Relaxed structures from a DFT study of Zr on W's site beside an adatom of H in free-standing monolayer 2H-WS2

They can include metastable forms and reference structures, such as a clean host or a free molecule. Learned potentials proposed many of the starting structures, and made any amorphous part.

A slab (HS72W35Zr, charge +2, net moment 1 μB), relaxed in r2SCAN+rVV10:
109
Lattice="19.0199 0 0 -9.5099 16.4717 0 0 0 19" pbc="T T F"
S 3.172 1.833 7.319
S 6.35 1.832 7.304
S 9.508 1.83 7.304
S 12.667 1.833 7.314
S 15.841 1.836 7.324
S 0.002 1.968 7.284
S -1.602 4.631 7.302
S 1.601 4.635 7.3
S 4.763 4.58 7.305
S 7.926 4.576 7.304
S 11.09 4.574 7.306
S 14.252 4.58 7.308
S -3.174 7.334 7.302
S 0 7.342 7.303
S 3.174 7.337 7.302
S 6.341 7.317 7.303
S 9.507 7.315 7.306
S 12.676 7.318 7.302
S -4.745 10.053 7.302
S -1.58 10.068 7.3
S 1.584 10.069 7.303
S 4.745 10.053 7.309
S 7.922 10.053 7.315
S 11.095 10.051 7.307
S -6.3 12.768 7.303
S -3.149 12.798 7.302
S 0.002 12.806 7.303
S 3.155 12.802 7.314
S 6.298 12.762 7.311
S 9.509 12.797 7.324
S -7.805 15.49 7.286
S -4.695 15.539 7.299
S 4.693 15.542 7.309
S -1.568 15.551 7.302
S 1.571 15.553 7.309
S 7.814 15.493 7.371
Zr 0.05 0.034 8.86
W 6.37 0 8.869
W 9.508 0.001 8.873
W 12.647 0 8.883
W 15.73 0 8.888
W 4.759 2.746 8.868
W 7.929 2.746 8.87
W 11.083 2.746 8.874
W -1.602 2.823 8.872
W 1.603 2.829 8.869
W 14.256 2.752 8.877
W -0.001 5.52 8.869
W 3.185 5.515 8.869
W 6.344 5.493 8.87
W 9.508 5.487 8.87
W 12.671 5.496 8.871
W 15.832 5.513 8.87
W -1.587 8.248 8.869
W 1.587 8.247 8.871
W 4.757 8.23 8.873
W 7.921 8.224 8.874
W 11.096 8.225 8.871
W 14.263 8.233 8.869
W 6.324 10.95 8.883
W -3.16 10.972 8.869
W 0.001 10.98 8.871
W 3.161 10.971 8.876
W 9.513 10.969 8.877
W 12.692 10.952 8.87
W 7.866 13.621 8.888
W -7.866 13.673 8.872
W -4.727 13.71 8.869
W -1.574 13.72 8.87
W 1.572 13.722 8.876
W 4.732 13.712 8.883
W -6.26 16.442 8.869
S 3.173 1.833 10.417
S 6.349 1.832 10.433
S 9.504 1.831 10.44
S 12.662 1.84 10.441
S 15.84 1.853 10.434
S -1.6 4.633 10.438
S 1.601 4.634 10.438
S 4.762 4.578 10.433
S 7.925 4.575 10.435
S 11.089 4.577 10.437
S 14.251 4.587 10.437
S -3.174 7.335 10.437
S -0.002 7.341 10.436
S 3.172 7.334 10.439
S 6.341 7.313 10.441
S 9.509 7.312 10.436
S 12.678 7.319 10.438
S 4.739 10.045 10.445
S 7.926 10.045 10.442
S 11.101 10.047 10.437
S -4.744 10.053 10.436
S -1.581 10.067 10.439
S 1.579 10.066 10.442
S -6.298 12.769 10.437
S -3.15 12.798 10.436
S -0.003 12.804 10.441
S 3.147 12.798 10.443
S 9.524 12.789 10.434
S -4.696 15.539 10.438
S 7.816 15.495 10.404
S -1.572 15.551 10.439
S 1.562 15.552 10.445
S 0.003 1.968 10.456
S 6.289 12.754 10.461
S -7.804 15.491 10.452
S 4.681 15.539 10.462
H 7.532 15.33 11.716

A slab (HS72W35Zr, charge +2, net moment 3 μB), relaxed in r2SCAN+rVV10:
109
Lattice="19.0199 0 0 -9.5099 16.4717 0 0 0 19" pbc="T T F"
S 3.171 1.83 7.321
S 6.347 1.833 7.305
S 9.508 1.831 7.302
S 12.667 1.833 7.312
S 15.842 1.836 7.322
S 0.002 1.966 7.285
S -1.601 4.629 7.301
S 1.599 4.633 7.299
S 4.762 4.579 7.305
S 7.925 4.575 7.304
S 11.089 4.574 7.305
S 14.252 4.58 7.306
S -3.175 7.333 7.301
S -0.001 7.341 7.303
S 3.173 7.334 7.302
S 6.34 7.317 7.303
S 9.507 7.315 7.305
S 12.676 7.318 7.3
S -4.746 10.054 7.301
S -1.581 10.067 7.299
S 1.582 10.068 7.301
S 4.746 10.053 7.307
S 7.922 10.052 7.313
S 11.093 10.051 7.307
S -6.301 12.769 7.301
S -3.152 12.799 7.302
S 0.001 12.806 7.301
S 3.154 12.801 7.31
S 6.299 12.764 7.306
S 9.512 12.799 7.323
S -7.805 15.489 7.285
S -4.697 15.539 7.298
S 4.695 15.543 7.306
S -1.571 15.551 7.302
S 1.57 15.553 7.306
S 7.817 15.493 7.366
Zr 0.056 0.031 8.867
W 6.367 -0.001 8.87
W 9.507 0.002 8.871
W 12.648 -0.001 8.88
W 15.732 -0.001 8.885
W 4.758 2.746 8.87
W 7.929 2.745 8.87
W 11.083 2.746 8.872
W -1.602 2.823 8.873
W 1.601 2.83 8.871
W 14.256 2.752 8.876
W -0.001 5.519 8.87
W 3.183 5.513 8.87
W 6.343 5.493 8.87
W 9.507 5.488 8.87
W 12.671 5.496 8.87
W 15.833 5.512 8.87
W -1.588 8.248 8.869
W 1.586 8.247 8.87
W 4.755 8.231 8.872
W 7.92 8.224 8.873
W 11.096 8.224 8.87
W 14.261 8.233 8.869
W -3.16 10.971 8.868
W 0 10.98 8.869
W 3.16 10.97 8.874
W 6.324 10.952 8.88
W 9.512 10.969 8.876
W 12.691 10.954 8.87
W 7.866 13.623 8.886
W -7.866 13.671 8.873
W -4.73 13.71 8.87
W -1.574 13.72 8.87
W 1.572 13.722 8.873
W 4.732 13.712 8.88
W -6.258 16.442 8.872
S 3.172 1.831 10.421
S 6.348 1.833 10.434
S 9.505 1.831 10.44
S 12.662 1.839 10.44
S 15.84 1.852 10.433
S -1.601 4.632 10.44
S 1.599 4.634 10.442
S 4.762 4.579 10.435
S 7.925 4.574 10.435
S 11.088 4.577 10.436
S 14.251 4.587 10.436
S -3.175 7.335 10.436
S -0.002 7.341 10.436
S 3.171 7.333 10.439
S 6.339 7.314 10.44
S 9.509 7.313 10.436
S 12.677 7.318 10.438
S 4.739 10.047 10.443
S 7.924 10.045 10.441
S 11.099 10.047 10.437
S -4.744 10.053 10.436
S -1.582 10.067 10.438
S 1.578 10.066 10.44
S -6.298 12.768 10.44
S -3.152 12.798 10.436
S -0.002 12.804 10.44
S 3.147 12.798 10.44
S 9.524 12.79 10.434
S -4.696 15.538 10.442
S 7.818 15.494 10.402
S -1.572 15.55 10.438
S 1.561 15.551 10.442
S 0.003 1.97 10.46
S 6.289 12.756 10.459
S -7.802 15.489 10.46
S 4.682 15.539 10.459
H 7.529 15.329 11.715

A slab (HS72W35Zr, charge +2, net moment 1 μB), relaxed in r2SCAN+rVV10:
109
Lattice="19.0199 0 0 -9.5099 16.4717 0 0 0 19" pbc="T T F"
S 3.184 1.83 7.716
S 6.354 1.833 7.699
S 9.514 1.827 7.686
S 12.678 1.831 7.688
S 15.867 1.823 7.709
S 0.004 1.94 7.685
S -1.595 4.634 7.682
S 1.607 4.621 7.688
S 4.768 4.577 7.691
S 7.931 4.574 7.686
S 11.1 4.574 7.687
S 14.264 4.574 7.687
S -3.171 7.338 7.687
S 0.003 7.341 7.685
S 3.175 7.335 7.682
S 6.347 7.32 7.685
S 9.516 7.313 7.685
S 12.68 7.319 7.685
S -4.746 10.06 7.692
S -1.587 10.074 7.689
S 1.582 10.071 7.684
S 4.747 10.055 7.682
S 7.926 10.055 7.693
S 11.102 10.055 7.698
S -6.325 12.785 7.721
S -3.168 12.811 7.707
S -0.006 12.807 7.69
S 3.153 12.799 7.686
S 6.321 12.777 7.696
S 9.519 12.792 7.718
S -7.8 15.489 7.713
S -4.719 15.55 7.718
S 4.704 15.533 7.686
S 7.83 15.501 7.685
S -1.577 15.552 7.694
S 1.573 15.551 7.689
W 4.758 8.233 9.25
Zr -9.469 16.439 9.25
W 3.246 0.02 9.294
W 6.371 0.005 9.27
W 9.511 -0.002 9.256
W 12.661 0.004 9.253
W 4.768 2.749 9.265
W 7.943 2.749 9.255
W 11.093 2.743 9.251
W 14.277 2.735 9.251
W -1.583 2.836 9.252
W 1.604 2.806 9.261
W 0.007 5.516 9.251
W 3.191 5.518 9.252
W 6.348 5.495 9.251
W 9.516 5.485 9.25
W 12.686 5.494 9.25
W 15.835 5.511 9.251
W -4.755 8.233 9.254
W 1.587 8.248 9.25
W 7.932 8.228 9.252
W 11.095 8.223 9.255
W -1.581 8.251 9.252
W -6.322 10.952 9.269
W -3.167 10.977 9.263
W -0.001 10.979 9.255
W 3.166 10.975 9.252
W 6.322 10.954 9.255
W 9.513 10.956 9.267
W -4.74 13.713 9.281
W -1.575 13.725 9.263
W 1.573 13.719 9.254
W 4.735 13.703 9.255
W 7.903 13.687 9.267
W 11.1 13.658 9.298
W 6.264 16.429 9.256
S 6.364 1.843 10.827
S 9.519 1.831 10.821
S 12.678 1.833 10.815
S 15.865 1.826 10.796
S 3.189 1.862 10.834
S 0.006 1.957 10.833
S -1.595 4.637 10.82
S 1.605 4.63 10.82
S 4.77 4.591 10.819
S 7.933 4.579 10.817
S 11.101 4.574 10.814
S 14.264 4.574 10.813
S -3.169 7.334 10.817
S 0.005 7.341 10.817
S 3.175 7.337 10.818
S 6.346 7.32 10.816
S 9.513 7.309 10.819
S 12.681 7.313 10.82
S -4.739 10.046 10.831
S 7.916 10.045 10.821
S 11.1 10.039 10.828
S -1.58 10.067 10.824
S 1.584 10.068 10.819
S 4.745 10.052 10.821
S -6.309 12.75 10.845
S -3.152 12.802 10.834
S 0.003 12.804 10.825
S 3.153 12.797 10.82
S 6.31 12.771 10.821
S 9.494 12.767 10.841
S 4.701 15.533 10.822
S 7.818 15.493 10.84
S -4.684 15.554 10.846
S -1.563 15.553 10.831
S 1.576 15.552 10.819
S -7.688 15.42 10.999
H -8.863 16.11 11.318

A slab (HS72W35Zr, net moment 1 μB), relaxed in r2SCAN+rVV10:
109
Lattice="19.0199 0 0 -9.5099 16.4717 0 0 0 19" pbc="T T F"
S 3.165 1.826 7.344
S 6.346 1.831 7.325
S 9.51 1.831 7.327
S 12.67 1.83 7.335
S 15.835 1.839 7.34
S 0.008 1.957 7.299
S -1.6 4.614 7.328
S 1.597 4.635 7.318
S 4.76 4.578 7.325
S 7.925 4.574 7.328
S 11.091 4.575 7.328
S 14.257 4.58 7.331
S -3.173 7.333 7.322
S -0.001 7.34 7.322
S 3.174 7.336 7.324
S 6.342 7.319 7.327
S 9.509 7.316 7.328
S 12.677 7.318 7.328
S -4.745 10.055 7.322
S -1.581 10.067 7.323
S 1.584 10.069 7.324
S 4.747 10.057 7.327
S 7.921 10.056 7.335
S 11.096 10.055 7.331
S -6.313 12.777 7.328
S -3.153 12.799 7.322
S 0.003 12.807 7.324
S 3.159 12.804 7.329
S 6.312 12.776 7.331
S 9.512 12.792 7.34
S -7.81 15.498 7.298
S -4.696 15.535 7.318
S 4.711 15.548 7.331
S 7.821 15.495 7.343
S -1.569 15.55 7.324
S 1.574 15.552 7.327
Zr 0.019 0.008 8.875
W 9.51 -0.001 8.892
W 15.765 0.011 8.902
W 4.756 2.745 8.887
W 7.927 2.744 8.89
W 11.088 2.748 8.894
W -1.604 2.79 8.894
W 1.59 2.832 8.887
W 14.254 2.752 8.898
W -3.181 5.515 8.891
W -0.001 5.521 8.889
W 3.183 5.512 8.888
W 6.341 5.491 8.89
W 9.508 5.488 8.892
W 12.674 5.491 8.892
W -4.754 8.235 8.89
W -1.587 8.244 8.889
W 1.584 8.246 8.889
W 4.756 8.235 8.892
W 7.925 8.227 8.894
W 11.094 8.228 8.892
W -6.323 10.958 8.891
W -3.163 10.974 8.889
W 0.001 10.98 8.889
W 3.163 10.974 8.893
W 6.323 10.957 8.899
W 9.511 10.966 8.898
W 7.893 13.646 8.902
W -7.895 13.686 8.894
W -4.729 13.709 8.889
W -1.575 13.719 8.889
W 1.577 13.722 8.893
W 4.734 13.713 8.896
W -6.261 16.431 8.887
W -3.144 16.47 8.888
W 3.141 16.467 8.899
S 3.165 1.826 10.429
S 7.822 15.496 10.44
S 6.343 1.831 10.452
S 9.506 1.83 10.456
S 12.665 1.834 10.46
S 15.837 1.852 10.457
S 0.009 1.957 10.473
S -1.597 4.617 10.453
S 1.597 4.633 10.457
S 4.759 4.576 10.452
S 7.924 4.574 10.453
S 11.09 4.577 10.457
S 14.258 4.587 10.456
S -3.172 7.334 10.457
S -0.002 7.34 10.455
S 3.171 7.333 10.455
S 6.339 7.316 10.456
S 9.51 7.314 10.457
S 12.679 7.319 10.455
S 7.922 10.049 10.46
S -4.743 10.056 10.457
S -1.581 10.067 10.454
S 1.58 10.067 10.457
S 4.741 10.051 10.461
S 11.102 10.052 10.456
S -6.309 12.778 10.453
S -3.153 12.799 10.455
S 0 12.805 10.457
S 3.154 12.801 10.459
S 6.303 12.768 10.467
S 9.524 12.787 10.457
S -7.809 15.499 10.473
S -4.698 15.536 10.457
S -1.572 15.55 10.455
S 1.566 15.55 10.461
S 4.7 15.544 10.467
H 7.403 15.252 11.702

A slab (HS72W35Zr, net moment 1 μB), relaxed in r2SCAN+rVV10:
109
Lattice="19.0199 0 0 -9.5099 16.4717 0 0 0 19" pbc="T T F"
S 3.185 1.833 7.744
S 6.35 1.83 7.729
S 9.512 1.829 7.72
S 12.679 1.83 7.718
S 15.864 1.822 7.739
S 0 1.94 7.699
S -1.591 4.627 7.712
S 1.603 4.607 7.723
S 4.763 4.578 7.725
S 7.931 4.575 7.719
S 11.098 4.573 7.719
S 14.265 4.575 7.718
S -3.171 7.334 7.719
S 0.002 7.338 7.718
S 3.173 7.332 7.715
S 6.343 7.318 7.719
S 9.513 7.316 7.719
S 12.682 7.319 7.72
S -4.749 10.063 7.724
S -1.587 10.073 7.721
S 1.58 10.069 7.717
S 4.746 10.057 7.715
S 7.927 10.057 7.724
S 11.1 10.057 7.729
S -6.329 12.791 7.746
S -3.172 12.812 7.735
S -0.007 12.809 7.721
S 3.156 12.801 7.717
S 6.321 12.78 7.723
S 9.515 12.797 7.743
S -7.813 15.492 7.724
S 4.707 15.536 7.712
S 7.83 15.501 7.699
S -4.732 15.557 7.746
S -1.579 15.553 7.724
S 1.573 15.551 7.719
W 3.222 0.022 9.32
W 6.367 0.001 9.297
W 9.511 -0.001 9.285
W 7.934 2.749 9.286
W 11.096 2.743 9.282
W 14.269 2.742 9.281
W -1.584 2.826 9.283
W 1.613 2.786 9.293
W 4.771 2.752 9.296
W -3.178 5.508 9.282
W 0.004 5.516 9.284
W 3.182 5.515 9.285
W 6.348 5.492 9.283
W 9.514 5.488 9.282
W 12.683 5.49 9.282
W -4.754 8.235 9.285
W -1.584 8.247 9.284
W 1.587 8.244 9.282
W 4.755 8.235 9.282
W 7.927 8.228 9.283
W 11.096 8.226 9.286
W -6.328 10.957 9.297
W -3.167 10.978 9.292
W -0.002 10.982 9.285
W 3.164 10.975 9.282
W 6.324 10.958 9.284
W 9.512 10.964 9.295
W -4.745 13.72 9.307
W -1.581 13.725 9.292
W 1.576 13.72 9.284
W 4.735 13.71 9.283
W 7.904 13.682 9.293
W 11.101 13.67 9.32
W 6.271 16.43 9.283
Zr -9.48 16.454 9.273
W 3.151 16.47 9.282
S 9.516 1.831 10.848
S 12.68 1.831 10.845
S 15.861 1.823 10.825
S 4.766 4.59 10.849
S 7.932 4.578 10.848
S 11.099 4.573 10.844
S 14.264 4.575 10.845
S -3.17 7.331 10.848
S 0.003 7.338 10.848
S 3.173 7.335 10.85
S 6.343 7.319 10.846
S 9.511 7.313 10.847
S 12.682 7.314 10.848
S 7.917 10.049 10.849
S 1.583 10.067 10.848
S 4.744 10.056 10.849
S 3.156 12.8 10.848
S 6.312 12.776 10.849
S 1.576 15.551 10.848
S 6.36 1.838 10.856
S 3.191 1.863 10.866
S 0.002 1.954 10.874
S -1.592 4.628 10.853
S 1.601 4.617 10.85
S 11.098 10.044 10.856
S -4.744 10.051 10.858
S -1.581 10.068 10.853
S -6.315 12.761 10.871
S -3.158 12.804 10.861
S 0 12.807 10.853
S 9.492 12.776 10.866
S 4.706 15.536 10.853
S 7.819 15.492 10.874
S -4.698 15.559 10.872
S -1.567 15.554 10.858
S -7.709 15.432 11.019
H -8.902 16.124 11.301

A slab (HS72W35Zr, charge +1, net moment 2 μB), relaxed in r2SCAN+rVV10:
109
Lattice="19.0199 0 0 -9.5099 16.4717 0 0 0 19" pbc="T T F"
S 3.169 1.83 7.332
S 6.349 1.831 7.315
S 9.508 1.829 7.316
S 12.668 1.832 7.324
S 15.845 1.835 7.334
S 0.002 1.961 7.295
S -1.601 4.633 7.308
S 1.601 4.635 7.306
S 4.762 4.577 7.316
S 7.925 4.575 7.316
S 11.091 4.574 7.318
S 14.253 4.579 7.318
S -3.175 7.335 7.312
S -0.001 7.341 7.312
S 3.174 7.337 7.312
S 6.343 7.318 7.315
S 9.508 7.314 7.316
S 12.675 7.32 7.315
S -4.746 10.056 7.312
S -1.582 10.07 7.312
S 1.584 10.069 7.313
S 4.746 10.054 7.316
S 7.92 10.054 7.324
S 11.097 10.053 7.32
S -6.315 12.778 7.322
S -3.152 12.799 7.313
S 0.001 12.806 7.314
S 3.156 12.802 7.321
S 6.313 12.772 7.323
S 9.512 12.788 7.33
S -7.804 15.496 7.289
S -4.698 15.536 7.312
S 4.694 15.539 7.316
S -1.571 15.551 7.316
S 1.573 15.553 7.32
S 7.813 15.501 7.358
Zr 0.049 0.004 8.871
W 6.365 0 8.881
W 9.509 0 8.884
W 12.651 -0.001 8.892
W 4.76 2.742 8.879
W 7.929 2.745 8.881
W 11.084 2.746 8.884
W -1.596 2.829 8.879
W 1.598 2.833 8.877
W 14.257 2.751 8.886
W 0 5.518 8.877
W 3.184 5.515 8.878
W 6.341 5.492 8.88
W 9.508 5.488 8.881
W 12.674 5.495 8.881
W 15.834 5.513 8.879
W -1.586 8.248 8.878
W 1.586 8.246 8.879
W 4.756 8.232 8.881
W 7.925 8.226 8.883
W 11.092 8.226 8.882
W 14.263 8.235 8.88
W -6.323 10.956 8.882
W -3.164 10.974 8.88
W 0.001 10.979 8.88
W 3.164 10.972 8.884
W 6.32 10.952 8.889
W 9.512 10.962 8.888
W 7.897 13.638 8.897
W -7.901 13.684 8.887
W -4.727 13.708 8.881
W -1.575 13.719 8.881
W 1.573 13.721 8.885
W 4.732 13.71 8.889
W -6.261 16.439 8.881
W 6.225 16.463 8.89
S 3.168 1.832 10.426
S 6.348 1.832 10.445
S 9.505 1.83 10.45
S 15.847 1.848 10.436
S -1.599 4.633 10.449
S 1.6 4.634 10.448
S 4.76 4.577 10.442
S 7.924 4.576 10.445
S 11.091 4.577 10.446
S 14.254 4.585 10.446
S -3.173 7.335 10.445
S -0.001 7.34 10.444
S 3.172 7.334 10.446
S 6.341 7.315 10.447
S 9.509 7.312 10.448
S 12.677 7.32 10.446
S 11.103 10.049 10.447
S -4.744 10.054 10.449
S -1.582 10.068 10.447
S 1.581 10.066 10.448
S -6.31 12.777 10.444
S -3.152 12.798 10.448
S 7.819 15.494 10.417
S -1.574 15.551 10.448
S 12.665 1.839 10.451
S 0.002 1.963 10.459
S 4.74 10.047 10.453
S 7.921 10.047 10.45
S -0.002 12.803 10.45
S 3.151 12.797 10.451
S 6.303 12.761 10.46
S 9.524 12.778 10.453
S -7.803 15.498 10.474
S -4.698 15.537 10.45
S 4.686 15.535 10.467
S 1.565 15.551 10.453
H 7.47 15.315 11.711

A slab (HS72W35Zr, charge +1), relaxed in r2SCAN+rVV10:
109
Lattice="19.0199 0 0 -9.5099 16.4717 0 0 0 19" pbc="T T F"
S 3.183 1.836 7.326
S 6.349 1.83 7.319
S 9.506 1.831 7.319
S 12.668 1.832 7.327
S 15.837 1.835 7.335
S -0.003 1.965 7.292
S -1.599 4.63 7.319
S 1.601 4.622 7.32
S 4.76 4.583 7.319
S 7.927 4.575 7.318
S 11.089 4.573 7.32
S 14.253 4.582 7.32
S -3.174 7.333 7.316
S 0 7.342 7.315
S 3.173 7.335 7.315
S 6.34 7.316 7.319
S 9.506 7.315 7.32
S 12.677 7.318 7.317
S -4.745 10.055 7.316
S -1.579 10.068 7.316
S 1.582 10.067 7.318
S 4.743 10.052 7.321
S 7.922 10.053 7.327
S 11.095 10.05 7.32
S -6.297 12.769 7.316
S -3.151 12.799 7.315
S 0 12.807 7.318
S 3.153 12.801 7.325
S 6.294 12.76 7.319
S 9.51 12.799 7.336
S -7.808 15.484 7.292
S -4.705 15.546 7.32
S 4.69 15.543 7.32
S -1.569 15.55 7.315
S 1.567 15.552 7.321
S 7.817 15.492 7.379
Zr 0.063 0.035 8.869
W 9.506 0 8.886
W 15.731 0 8.894
W 4.763 2.75 8.882
W 7.926 2.748 8.883
W 11.084 2.746 8.887
W -1.598 2.816 8.883
W 1.605 2.797 8.881
W 14.257 2.755 8.888
W 0.001 5.524 8.882
W 3.183 5.518 8.883
W 6.344 5.488 8.883
W 9.508 5.488 8.884
W 12.671 5.493 8.884
W 15.832 5.513 8.883
W -4.756 8.234 8.883
W -1.586 8.246 8.883
W 1.586 8.243 8.884
W 4.754 8.231 8.886
W 7.921 8.225 8.887
W 11.095 8.226 8.884
W -3.16 10.973 8.883
W 0 10.981 8.885
W 3.16 10.971 8.888
W 6.322 10.95 8.893
W 9.515 10.969 8.888
W 12.691 10.953 8.883
W 7.861 13.621 8.893
W -7.864 13.675 8.882
W -4.725 13.709 8.882
W -1.577 13.722 8.884
W 1.572 13.722 8.888
W 4.73 13.711 8.892
W -6.282 16.463 8.881
W -3.139 16.467 8.883
W 3.133 16.469 8.893
S 3.183 1.836 10.436
S 6.347 1.83 10.445
S 15.838 1.848 10.442
S -1.598 4.629 10.446
S 1.601 4.62 10.443
S 4.76 4.581 10.446
S 7.926 4.575 10.449
S 11.088 4.576 10.449
S 14.253 4.588 10.449
S -3.174 7.334 10.449
S 9.508 7.314 10.449
S 12.678 7.319 10.449
S 11.1 10.048 10.449
S -4.744 10.055 10.449
S -6.297 12.77 10.448
S 9.521 12.793 10.44
S -4.707 15.546 10.443
S 7.819 15.494 10.402
S 9.503 1.833 10.451
S 12.664 1.839 10.452
S -0.001 1.963 10.469
S -0.001 7.341 10.451
S 3.171 7.333 10.453
S 6.339 7.312 10.451
S 4.738 10.046 10.456
S 7.926 10.047 10.452
S -1.581 10.067 10.451
S 1.578 10.064 10.453
S -3.153 12.799 10.45
S -0.004 12.805 10.453
S 3.148 12.798 10.454
S 6.288 12.755 10.47
S -7.809 15.486 10.468
S 4.682 15.54 10.468
S -1.573 15.55 10.453
S 1.56 15.55 10.457
H 7.518 15.319 11.708

A slab (HS72W35Zr, charge +1, net moment 2 μB), relaxed in r2SCAN+rVV10:
109
Lattice="19.0199 0 0 -9.5099 16.4717 0 0 0 19" pbc="T T F"
S 3.179 1.825 7.739
S 6.349 1.832 7.722
S 9.515 1.828 7.71
S 12.677 1.828 7.71
S 15.858 1.825 7.728
S 0.006 1.939 7.696
S -1.595 4.623 7.704
S 1.602 4.618 7.708
S 4.767 4.576 7.714
S 7.93 4.572 7.71
S 11.098 4.574 7.709
S 14.265 4.575 7.709
S -3.172 7.335 7.707
S 0.003 7.338 7.707
S 3.174 7.331 7.706
S 6.344 7.32 7.708
S 9.515 7.315 7.709
S 12.68 7.317 7.709
S -4.747 10.061 7.715
S -1.587 10.071 7.711
S 1.58 10.071 7.707
S 4.75 10.058 7.706
S 7.926 10.055 7.716
S 11.098 10.058 7.721
S -6.327 12.786 7.739
S -3.171 12.812 7.729
S -0.004 12.808 7.713
S 3.156 12.8 7.71
S 6.322 12.782 7.718
S 9.518 12.797 7.739
S -7.806 15.492 7.73
S -4.72 15.549 7.736
S 4.712 15.537 7.71
S 7.83 15.498 7.695
S -1.578 15.551 7.718
S 1.573 15.551 7.711
W 3.247 0.008 9.314
W 6.368 0.003 9.292
W 9.511 -0.001 9.278
W 7.939 2.745 9.278
W 11.096 2.745 9.274
W 14.266 2.74 9.274
W -1.588 2.818 9.275
W 1.605 2.81 9.282
W 4.763 2.75 9.287
W -3.179 5.511 9.273
W 0.004 5.514 9.273
W 3.187 5.51 9.274
W 6.348 5.495 9.274
W 9.513 5.487 9.273
W 12.683 5.489 9.273
W -1.583 8.245 9.274
W 1.587 8.248 9.272
W 4.756 8.235 9.272
W 7.93 8.225 9.274
W 11.097 8.225 9.277
W 14.264 8.233 9.276
W -6.325 10.953 9.29
W -3.166 10.977 9.284
W -0.002 10.98 9.277
W 3.165 10.973 9.274
W 6.327 10.959 9.278
W 9.508 10.961 9.289
W -4.746 13.716 9.303
W -1.577 13.722 9.285
W 1.577 13.721 9.277
W 4.734 13.707 9.278
W 7.905 13.681 9.29
W 11.105 13.663 9.319
Zr -9.49 16.444 9.269
W 6.276 16.441 9.279
W 3.151 16.469 9.276
S 6.359 1.842 10.848
S 9.519 1.831 10.843
S 12.677 1.83 10.839
S 15.856 1.83 10.823
S -1.595 4.626 10.842
S 1.601 4.627 10.844
S 4.769 4.59 10.841
S 7.932 4.577 10.839
S 11.098 4.575 10.837
S 14.265 4.575 10.836
S -3.17 7.332 10.84
S 0.004 7.338 10.839
S 3.174 7.334 10.839
S 6.343 7.32 10.838
S 9.513 7.311 10.84
S 12.681 7.312 10.841
S 7.916 10.044 10.843
S 11.097 10.042 10.849
S -1.581 10.064 10.845
S 1.583 10.068 10.841
S 4.746 10.054 10.842
S 0.003 12.804 10.846
S 3.155 12.797 10.843
S 6.311 12.775 10.846
S 4.709 15.538 10.845
S 1.576 15.552 10.842
S 3.183 1.856 10.854
S 0.008 1.955 10.862
S -4.741 10.047 10.851
S -6.311 12.752 10.87
S -3.156 12.802 10.855
S 9.495 12.771 10.863
S 7.819 15.49 10.873
S -4.686 15.552 10.872
S -1.564 15.552 10.851
S -7.699 15.423 11.015
H -8.883 16.127 11.305

A slab (HS72W35Zr, charge +1, net moment 2 μB), relaxed in HSE06:
109
Lattice="18.9535 0 0 -9.4768 16.4142 0 0 0 19" pbc="T T F"
S 3.155 1.822 7.338
S 6.326 1.825 7.318
S 9.474 1.823 7.32
S 12.622 1.825 7.328
S 15.788 1.828 7.341
S 0.001 1.956 7.302
S -1.597 4.619 7.308
S 1.593 4.622 7.305
S 4.744 4.561 7.319
S 7.896 4.559 7.32
S 11.051 4.558 7.321
S 14.202 4.563 7.321
S -3.166 7.31 7.316
S -0.002 7.317 7.315
S 3.162 7.311 7.315
S 6.319 7.293 7.318
S 9.474 7.288 7.319
S 12.63 7.294 7.318
S -4.732 10.021 7.315
S -1.578 10.034 7.315
S 1.577 10.034 7.317
S 4.728 10.019 7.319
S 7.892 10.018 7.327
S 11.057 10.017 7.323
S -6.296 12.734 7.326
S 6.291 12.728 7.327
S 9.48 12.741 7.333
S -3.145 12.754 7.318
S 0 12.762 7.318
S 3.145 12.757 7.326
S -7.775 15.441 7.293
S -4.681 15.479 7.312
S -1.567 15.496 7.32
S 1.565 15.498 7.325
S 4.673 15.483 7.319
S 7.782 15.449 7.365
W 6.341 0 8.88
W 9.473 0.001 8.883
W 12.605 -0.002 8.892
W 4.744 2.734 8.877
W 7.899 2.735 8.879
W 11.045 2.736 8.883
W 14.203 2.743 8.885
W -1.593 2.828 8.878
W 1.593 2.833 8.876
W -0.002 5.5 8.876
W 3.17 5.495 8.876
W 6.318 5.473 8.878
W 9.473 5.469 8.879
W 12.629 5.475 8.879
W 15.778 5.494 8.878
W -1.583 8.219 8.877
W 1.58 8.218 8.877
W 4.738 8.204 8.879
W 7.896 8.196 8.881
W 11.052 8.196 8.88
W 14.211 8.207 8.878
W -6.303 10.918 8.881
W -3.154 10.935 8.879
W -0.001 10.941 8.879
W 3.151 10.933 8.883
W 6.297 10.914 8.888
W 9.478 10.922 8.887
W 7.872 13.588 8.897
W 11.077 13.632 8.888
W -4.714 13.662 8.881
W -1.571 13.671 8.881
W 1.567 13.672 8.885
W 4.715 13.663 8.89
Zr -9.424 16.412 8.872
W -6.231 16.375 8.881
W 6.194 16.4 8.891
S 3.155 1.825 10.417
S 6.324 1.826 10.44
S 9.47 1.825 10.444
S 12.619 1.833 10.446
S 15.791 1.843 10.428
S -1.594 4.621 10.446
S 1.592 4.622 10.446
S 4.743 4.561 10.436
S 7.895 4.559 10.438
S 11.05 4.562 10.439
S 14.203 4.571 10.44
S -3.165 7.31 10.438
S -0.002 7.315 10.437
S 3.16 7.308 10.44
S 6.317 7.29 10.44
S 9.475 7.287 10.441
S 12.631 7.294 10.44
S -4.729 10.019 10.443
S -1.578 10.032 10.441
S 1.574 10.03 10.442
S 4.723 10.012 10.447
S 7.892 10.01 10.444
S 11.063 10.012 10.441
S -6.29 12.731 10.441
S 9.493 12.729 10.449
S -3.144 12.753 10.442
S -0.004 12.758 10.445
S 3.138 12.751 10.446
S 7.789 15.436 10.409
S -4.679 15.481 10.449
S -1.57 15.496 10.442
S 1.555 15.496 10.448
S 0.002 1.96 10.451
S 6.281 12.715 10.455
S -7.772 15.443 10.472
S 4.665 15.479 10.466
H 7.466 15.276 11.707
